Relaxed surfaces of Au8PdRh6Ru9 (P31m)

Miller indices refer to the conventional cell with roughly a = 4.8 Å, c = 18.2 Å. A slab's termination, or an adsorbate's site, needn't be the most stable one. Unless it was free, the lattice is the bulk crystal's, which may come from another functional.

A (0001) slab (Au8PdRh6Ru9), relaxed in r2SCAN with the first 12 atoms held:
24
Lattice="4.7687 0 0 -2.3843 4.1298 0 0 0 30.0478" pbc="T T F"
Au 3.184 0 5.924
Au 0.792 1.372 5.924
Au -1.592 2.757 5.924
Pd 0 0 8.483
Au 2.384 1.377 8.48
Au 0 2.753 8.48
Rh 1.575 0 10.829
Rh -0.787 1.364 10.829
Rh 1.597 2.766 10.829
Ru 3.18 0 12.931
Ru 0.794 1.376 12.931
Ru -1.59 2.754 12.931
Ru 1.59 0 15.012
Ru -0.795 1.377 15.012
Ru 1.59 2.753 15.012
Ru 3.179 0 17.099
Ru 0.795 1.377 17.099
Ru -1.589 2.753 17.099
Rh 1.59 0 19.192
Rh -0.795 1.377 19.192
Rh 1.59 2.753 19.192
Au 0 0 21.603
Au 2.384 1.377 21.602
Au 0 2.753 21.602

A (0001) slab with H added as an adsorbate (Au24HPd3Rh18Ru27), relaxed in r2SCAN with the first 36 atoms held:
73
Lattice="0 8.2596 0 -7.153 4.1298 0 0 0 30.0478" pbc="T T F"
Au -1.592 2.757 5.924
Au -3.969 4.13 5.924
Au -6.361 5.502 5.924
Au -1.592 5.502 5.924
Au -3.976 6.887 5.924
Au -6.353 8.26 5.924
Au -1.585 8.26 5.924
Au -3.976 9.632 5.924
Au -6.361 11.017 5.924
Pd 0 0 8.483
Au -2.384 1.377 8.48
Au -4.769 2.753 8.48
Au 0 2.753 8.48
Pd -2.384 4.13 8.483
Au -4.769 5.506 8.48
Au 0 5.506 8.48
Au -2.384 6.883 8.48
Pd -4.769 8.26 8.483
Rh -0.787 1.364 10.829
Rh -3.172 2.766 10.829
Rh -5.578 4.13 10.829
Rh -0.809 4.13 10.829
Rh -3.172 5.494 10.829
Rh -5.556 6.896 10.829
Rh -0.787 6.896 10.829
Rh -3.194 8.26 10.829
Rh -5.556 9.623 10.829
Ru -1.59 2.754 12.931
Ru -3.973 4.13 12.931
Ru -6.359 5.505 12.931
Ru -1.59 5.505 12.931
Ru -3.974 6.884 12.931
Ru -6.357 8.26 12.931
Ru -1.588 8.26 12.931
Ru -3.974 9.635 12.931
Ru -6.359 11.014 12.931
Ru -0.797 1.376 15.012
Ru -3.179 2.753 15.014
Ru -5.563 4.128 15.012
Ru -0.795 4.129 15.011
Ru -3.18 5.506 15.011
Ru -5.563 6.884 15.012
Ru -0.795 6.883 15.011
Ru -3.179 8.259 15.014
Ru -5.565 9.636 15.014
Ru -1.588 2.758 17.101
Ru -3.972 4.134 17.101
Ru -6.359 5.506 17.103
Ru -1.59 5.506 17.091
Ru -3.971 6.878 17.101
Ru -6.365 8.259 17.101
Ru -1.588 8.253 17.101
Ru -3.975 9.636 17.101
Ru -6.365 11.011 17.101
Rh -0.795 1.376 19.183
Rh -3.179 2.754 19.182
Rh -5.565 4.13 19.183
Rh -0.788 4.116 19.198
Rh -3.196 5.506 19.198
Rh -5.565 6.881 19.183
Rh -0.788 6.895 19.199
Rh -3.179 8.257 19.182
Rh -5.567 9.635 19.182
Au -0.015 2.772 21.636
Au -2.387 4.127 21.589
Au -4.747 5.503 21.637
Au -0.003 5.503 21.589
Au -2.388 6.88 21.588
Au -0.016 8.235 21.638
Au -4.769 8.262 21.58
Au -2.393 9.633 21.579
Au -4.769 11.005 21.579
H -6.361 5.499 22.62

A (0001) slab with H added as an adsorbate (Au24HPd3Rh18Ru27), relaxed in r2SCAN with the first 36 atoms held:
73
Lattice="0 8.2596 0 -7.153 4.1298 0 0 0 30.0478" pbc="T T F"
Au 0 0 5.949
Au -2.384 1.377 5.949
Au -4.769 2.753 5.949
Au 0 2.753 5.949
Au -2.384 4.13 5.949
Au -4.769 5.506 5.949
Au 0 5.506 5.949
Au -2.384 6.883 5.949
Au -4.769 8.26 5.949
Rh -0.795 1.377 8.358
Rh -3.18 2.752 8.358
Rh -5.563 4.13 8.358
Rh -0.794 4.13 8.358
Rh -3.18 5.507 8.358
Rh -5.564 6.882 8.358
Rh -0.795 6.882 8.358
Rh -3.178 8.26 8.358
Rh -5.564 9.637 8.358
Ru -1.59 2.753 10.452
Ru -3.974 4.13 10.452
Ru -6.358 5.506 10.452
Ru -1.59 5.506 10.452
Ru -3.974 6.883 10.452
Ru -6.358 8.26 10.452
Ru -1.589 8.26 10.452
Ru -3.974 9.636 10.452
Ru -6.358 11.013 10.452
Ru -0.795 1.377 12.536
Ru -3.179 2.753 12.536
Ru -5.563 4.13 12.536
Ru -0.794 4.13 12.536
Ru -3.179 5.507 12.536
Ru -5.564 6.883 12.536
Ru -0.795 6.883 12.536
Ru -3.179 8.26 12.536
Ru -5.564 9.637 12.536
Ru -1.591 2.754 14.62
Ru -3.971 4.127 14.618
Ru -6.362 5.505 14.618
Ru -1.588 5.505 14.622
Ru -3.973 6.887 14.618
Ru -6.358 8.261 14.622
Ru -1.589 8.26 14.62
Ru -3.974 9.635 14.62
Ru -6.36 11.012 14.622
Rh -0.784 1.365 16.707
Rh -3.175 2.768 16.707
Rh -5.577 4.128 16.709
Rh -0.809 4.129 16.707
Rh -3.171 5.495 16.709
Rh -5.558 6.896 16.709
Rh -0.789 6.896 16.707
Rh -3.194 8.256 16.707
Rh -5.556 9.624 16.707
Au -4.769 5.506 19.047
Au 0 5.506 19.037
Au -2.384 1.377 19.064
Au -0.009 2.749 19.067
Pd -2.382 4.124 19.058
Au -2.384 6.893 19.067
Pd -4.764 8.264 19.058
Pd -0.006 8.261 19.058
Au -4.761 11.007 19.067
Au -3.971 4.135 21.583
Au -6.355 5.502 21.583
Au -1.59 5.503 21.565
Au -3.979 6.883 21.583
Au -6.355 8.261 21.565
Au -6.361 11.015 21.565
Au -1.579 2.783 21.729
Au -1.569 8.235 21.729
Au -4.005 9.631 21.729
H -2.384 1.377 22.65

A (0001) slab with H added as an adsorbate (Au24HPd3Rh18Ru27), relaxed in r2SCAN with the first 36 atoms held:
73
Lattice="0 8.2596 0 -7.153 4.1298 0 0 0 30.0478" pbc="T T F"
Au -1.592 2.757 5.924
Au -3.969 4.13 5.924
Au -6.361 5.502 5.924
Au -1.592 5.502 5.924
Au -3.976 6.887 5.924
Au -6.353 8.26 5.924
Au -1.585 8.26 5.924
Au -3.976 9.632 5.924
Au -6.361 11.017 5.924
Pd 0 0 8.483
Au -2.384 1.377 8.48
Au -4.769 2.753 8.48
Au 0 2.753 8.48
Pd -2.384 4.13 8.483
Au -4.769 5.506 8.48
Au 0 5.506 8.48
Au -2.384 6.883 8.48
Pd -4.769 8.26 8.483
Rh -0.787 1.364 10.829
Rh -3.172 2.766 10.829
Rh -5.578 4.13 10.829
Rh -0.809 4.13 10.829
Rh -3.172 5.494 10.829
Rh -5.556 6.896 10.829
Rh -0.787 6.896 10.829
Rh -3.194 8.26 10.829
Rh -5.556 9.623 10.829
Ru -1.59 2.754 12.931
Ru -3.973 4.13 12.931
Ru -6.359 5.505 12.931
Ru -1.59 5.505 12.931
Ru -3.974 6.884 12.931
Ru -6.357 8.26 12.931
Ru -1.588 8.26 12.931
Ru -3.974 9.635 12.931
Ru -6.359 11.014 12.931
Ru -0.796 1.375 15.014
Ru -3.179 2.753 15.011
Ru -5.564 4.128 15.014
Ru -0.796 4.131 15.014
Ru -3.178 5.506 15.014
Ru -5.564 6.882 15.009
Ru -0.795 6.882 15.015
Ru -3.178 8.259 15.014
Ru -5.564 9.637 15.014
Ru -1.594 2.752 17.104
Ru -3.973 4.126 17.104
Ru -6.354 5.513 17.095
Ru -1.588 5.508 17.105
Ru -3.983 6.882 17.095
Ru -6.355 8.251 17.095
Ru -1.588 8.256 17.105
Ru -3.973 9.639 17.104
Ru -6.362 11.012 17.105
Rh -0.803 1.378 19.191
Rh -3.18 2.752 19.183
Rh -5.559 4.123 19.191
Rh -0.803 4.127 19.191
Rh -3.178 5.498 19.191
Rh -5.564 6.882 19.185
Rh -0.795 6.882 19.188
Rh -3.177 8.266 19.191
Rh -5.559 9.641 19.191
Au -2.377 4.142 21.645
Au -4.774 5.51 21.589
Au -0.002 5.504 21.584
Au -7.147 6.88 21.589
Au -2.385 6.881 21.584
Au -4.774 8.251 21.59
Au -0.002 8.257 21.585
Au -2.377 9.619 21.643
Au -4.787 11.01 21.643
H -3.18 2.751 22.65

A (0001) slab with H added as an adsorbate (Au24HPd3Rh18Ru27), relaxed in r2SCAN with the first 36 atoms held:
73
Lattice="0 8.2596 0 -7.153 4.1298 0 0 0 30.0478" pbc="T T F"
Au -1.592 2.757 5.924
Au -3.969 4.13 5.924
Au -6.361 5.502 5.924
Au -1.592 5.502 5.924
Au -3.976 6.887 5.924
Au -6.353 8.26 5.924
Au -1.585 8.26 5.924
Au -3.976 9.632 5.924
Au -6.361 11.017 5.924
Pd 0 0 8.483
Au -2.384 1.377 8.48
Au -4.769 2.753 8.48
Au 0 2.753 8.48
Pd -2.384 4.13 8.483
Au -4.769 5.506 8.48
Au 0 5.506 8.48
Au -2.384 6.883 8.48
Pd -4.769 8.26 8.483
Rh -0.787 1.364 10.829
Rh -3.172 2.766 10.829
Rh -5.578 4.13 10.829
Rh -0.809 4.13 10.829
Rh -3.172 5.494 10.829
Rh -5.556 6.896 10.829
Rh -0.787 6.896 10.829
Rh -3.194 8.26 10.829
Rh -5.556 9.623 10.829
Ru -1.59 2.754 12.931
Ru -3.973 4.13 12.931
Ru -6.359 5.505 12.931
Ru -1.59 5.505 12.931
Ru -3.974 6.884 12.931
Ru -6.357 8.26 12.931
Ru -1.588 8.26 12.931
Ru -3.974 9.635 12.931
Ru -6.359 11.014 12.931
Ru -0.795 1.376 15.013
Ru -3.181 2.751 15.01
Ru -5.564 4.13 15.013
Ru -0.792 4.13 15.01
Ru -3.181 5.509 15.01
Ru -5.563 6.884 15.017
Ru -0.795 6.883 15.013
Ru -3.18 8.26 15.017
Ru -5.563 9.635 15.017
Ru -1.592 2.758 17.095
Ru -3.969 4.13 17.095
Ru -6.359 5.506 17.109
Ru -1.592 5.502 17.095
Ru -3.971 6.877 17.103
Ru -6.365 8.26 17.103
Ru -1.589 8.26 17.109
Ru -3.971 9.642 17.103
Ru -6.359 11.013 17.109
Rh -0.786 1.362 19.195
Rh -3.179 2.754 19.185
Rh -5.581 4.13 19.195
Rh -0.796 4.13 19.185
Rh -3.179 5.506 19.185
Rh -5.564 6.881 19.186
Rh -0.786 6.898 19.195
Rh -3.177 8.26 19.186
Rh -5.564 9.638 19.186
Au -2.389 1.379 21.583
Au -4.764 2.751 21.583
Au 0 2.758 21.583
Au -2.384 4.13 21.608
Au -4.764 5.509 21.583
Au 0 5.501 21.583
Au -2.389 6.88 21.583
Au -4.769 8.26 21.603
Au 0 0 21.695
H 0 0 23.294

A (0001) slab with O2H added as an adsorbate (Au24HO2Pd3Rh18Ru27), relaxed in r2SCAN with the first 36 atoms held:
75
Lattice="0 8.2596 0 -7.153 4.1298 0 0 0 30.0478" pbc="T T F"
Au -1.592 2.757 5.924
Au -3.969 4.13 5.924
Au -6.361 5.502 5.924
Au -1.592 5.502 5.924
Au -3.976 6.887 5.924
Au -6.353 8.26 5.924
Au -1.585 8.26 5.924
Au -3.976 9.632 5.924
Au -6.361 11.017 5.924
Pd 0 0 8.483
Au -2.384 1.377 8.48
Au -4.769 2.753 8.48
Au 0 2.753 8.48
Pd -2.384 4.13 8.483
Au -4.769 5.506 8.48
Au 0 5.506 8.48
Au -2.384 6.883 8.48
Pd -4.769 8.26 8.483
Rh -0.787 1.364 10.829
Rh -3.172 2.766 10.829
Rh -5.578 4.13 10.829
Rh -0.809 4.13 10.829
Rh -3.172 5.494 10.829
Rh -5.556 6.896 10.829
Rh -0.787 6.896 10.829
Rh -3.194 8.26 10.829
Rh -5.556 9.623 10.829
Ru -1.59 2.754 12.931
Ru -3.973 4.13 12.931
Ru -6.359 5.505 12.931
Ru -1.59 5.505 12.931
Ru -3.974 6.884 12.931
Ru -6.357 8.26 12.931
Ru -1.588 8.26 12.931
Ru -3.974 9.635 12.931
Ru -6.359 11.014 12.931
Ru -0.795 1.377 15.014
Ru -3.18 2.751 15.011
Ru -5.563 4.13 15.013
Ru -0.793 4.131 15.011
Ru -3.179 5.509 15.011
Ru -5.563 6.883 15.016
Ru -0.796 6.881 15.013
Ru -3.179 8.26 15.015
Ru -5.563 9.636 15.015
Ru -1.589 2.757 17.101
Ru -3.971 4.13 17.102
Ru -6.356 5.506 17.101
Ru -1.59 5.503 17.109
Ru -3.971 6.882 17.104
Ru -6.361 8.261 17.101
Ru -1.589 8.256 17.108
Ru -3.973 9.638 17.101
Ru -6.359 11.012 17.104
Rh -0.789 1.369 19.191
Rh -3.179 2.756 19.18
Rh -5.574 4.128 19.19
Rh -0.792 4.128 19.187
Rh -3.177 5.506 19.183
Rh -5.566 6.882 19.186
Rh -0.781 6.903 19.202
Rh -3.178 8.258 19.183
Rh -5.564 9.636 19.185
Au -0.005 2.758 21.592
Au -2.388 4.124 21.605
Au -4.761 5.503 21.562
Au -0.002 5.495 21.588
Au -2.391 6.875 21.593
Au -0.006 8.246 21.636
Au -4.771 8.254 21.6
Au -2.398 9.633 21.564
Au -4.767 11.003 21.579
O -6.972 4.389 23.772
O -7.073 5.781 24.085
H -0.83 1.717 24.412

A (0001) slab with O2H added as an adsorbate (Au24HO2Pd3Rh18Ru27), relaxed in r2SCAN with the first 36 atoms held:
75
Lattice="0 8.2596 0 -7.153 4.1298 0 0 0 30.0478" pbc="T T F"
Au -1.592 2.757 5.924
Au -3.969 4.13 5.924
Au -6.361 5.502 5.924
Au -1.592 5.502 5.924
Au -3.976 6.887 5.924
Au -6.353 8.26 5.924
Au -1.585 8.26 5.924
Au -3.976 9.632 5.924
Au -6.361 11.017 5.924
Pd 0 0 8.483
Au -2.384 1.377 8.48
Au -4.769 2.753 8.48
Au 0 2.753 8.48
Pd -2.384 4.13 8.483
Au -4.769 5.506 8.48
Au 0 5.506 8.48
Au -2.384 6.883 8.48
Pd -4.769 8.26 8.483
Rh -0.787 1.364 10.829
Rh -3.172 2.766 10.829
Rh -5.578 4.13 10.829
Rh -0.809 4.13 10.829
Rh -3.172 5.494 10.829
Rh -5.556 6.896 10.829
Rh -0.787 6.896 10.829
Rh -3.194 8.26 10.829
Rh -5.556 9.623 10.829
Ru -1.59 2.754 12.931
Ru -3.973 4.13 12.931
Ru -6.359 5.505 12.931
Ru -1.59 5.505 12.931
Ru -3.974 6.884 12.931
Ru -6.357 8.26 12.931
Ru -1.588 8.26 12.931
Ru -3.974 9.635 12.931
Ru -6.359 11.014 12.931
Ru -0.795 1.375 15.015
Ru -3.18 2.753 15.013
Ru -5.564 4.13 15.014
Ru -0.795 4.132 15.014
Ru -3.179 5.51 15.012
Ru -5.562 6.882 15.009
Ru -0.795 6.883 15.015
Ru -3.178 8.257 15.012
Ru -5.564 9.637 15.013
Ru -1.59 2.753 17.097
Ru -3.973 4.135 17.103
Ru -6.353 5.511 17.101
Ru -1.592 5.512 17.107
Ru -3.976 6.884 17.117
Ru -6.352 8.254 17.1
Ru -1.592 8.253 17.105
Ru -3.974 9.631 17.102
Ru -6.361 11.012 17.101
Rh -0.799 1.38 19.181
Rh -3.18 2.753 19.177
Rh -5.565 4.134 19.178
Rh -0.799 4.127 19.182
Rh -3.165 5.483 19.205
Rh -5.566 6.882 19.188
Rh -0.795 6.882 19.186
Rh -3.168 8.277 19.202
Rh -5.565 9.632 19.178
Au -4.811 11.014 21.544
Au -2.417 4.142 21.603
Au -4.785 5.507 21.604
Au -0.021 5.51 21.585
Au -7.138 6.886 21.552
Au -2.4 6.886 21.61
Au -4.784 8.263 21.607
Au -0.022 8.262 21.586
Au -2.415 9.627 21.598
O -2.318 2.82 23.541
O -0.953 2.714 24.014
H -0.848 3.556 24.481

A (0001) slab with O2H added as an adsorbate (Au24HO2Pd3Rh18Ru27), relaxed in r2SCAN with the first 36 atoms held:
75
Lattice="0 8.2596 0 -7.153 4.1298 0 0 0 30.0478" pbc="T T F"
Au 0 0 5.949
Au -2.384 1.377 5.949
Au -4.769 2.753 5.949
Au 0 2.753 5.949
Au -2.384 4.13 5.949
Au -4.769 5.506 5.949
Au 0 5.506 5.949
Au -2.384 6.883 5.949
Au -4.769 8.26 5.949
Rh -0.795 1.377 8.358
Rh -3.18 2.752 8.358
Rh -5.563 4.13 8.358
Rh -0.794 4.13 8.358
Rh -3.18 5.507 8.358
Rh -5.564 6.882 8.358
Rh -0.795 6.882 8.358
Rh -3.178 8.26 8.358
Rh -5.564 9.637 8.358
Ru -1.59 2.753 10.452
Ru -3.974 4.13 10.452
Ru -6.358 5.506 10.452
Ru -1.59 5.506 10.452
Ru -3.974 6.883 10.452
Ru -6.358 8.26 10.452
Ru -1.589 8.26 10.452
Ru -3.974 9.636 10.452
Ru -6.358 11.013 10.452
Ru -0.795 1.377 12.536
Ru -3.179 2.753 12.536
Ru -5.563 4.13 12.536
Ru -0.794 4.13 12.536
Ru -3.179 5.507 12.536
Ru -5.564 6.883 12.536
Ru -0.795 6.883 12.536
Ru -3.179 8.26 12.536
Ru -5.564 9.637 12.536
Ru -1.594 2.756 14.619
Ru -3.974 4.129 14.621
Ru -6.356 5.504 14.62
Ru -1.592 5.504 14.619
Ru -3.975 6.882 14.62
Ru -6.357 8.261 14.608
Ru -1.589 8.259 14.621
Ru -3.975 9.638 14.621
Ru -6.356 11.014 14.62
Rh -0.789 1.363 16.702
Rh -3.175 2.767 16.711
Rh -5.578 4.131 16.711
Rh -0.815 4.131 16.705
Rh -3.174 5.494 16.708
Rh -5.553 6.89 16.709
Rh -0.791 6.896 16.703
Rh -3.191 8.26 16.704
Rh -5.552 9.628 16.71
Au -0.003 2.755 19.036
Au 0.001 5.507 19.04
Au -2.389 6.884 19.049
Pd -4.773 8.261 19.038
Pd -0.003 8.258 19.036
Au -2.388 9.636 19.05
Au -4.768 2.759 19.081
Pd -2.392 4.129 19.061
Au -4.768 5.502 19.076
Au -6.403 5.504 21.546
Au -1.611 5.503 21.543
Au -1.614 2.751 21.569
Au -4.001 4.123 21.619
Au -4.005 6.897 21.566
Au -6.382 8.257 21.594
Au -1.613 8.256 21.604
Au -4.003 9.619 21.58
Au -6.397 11.011 21.584
O -3.958 4.171 23.772
O -3.996 5.498 24.253
H -4.926 5.598 24.511
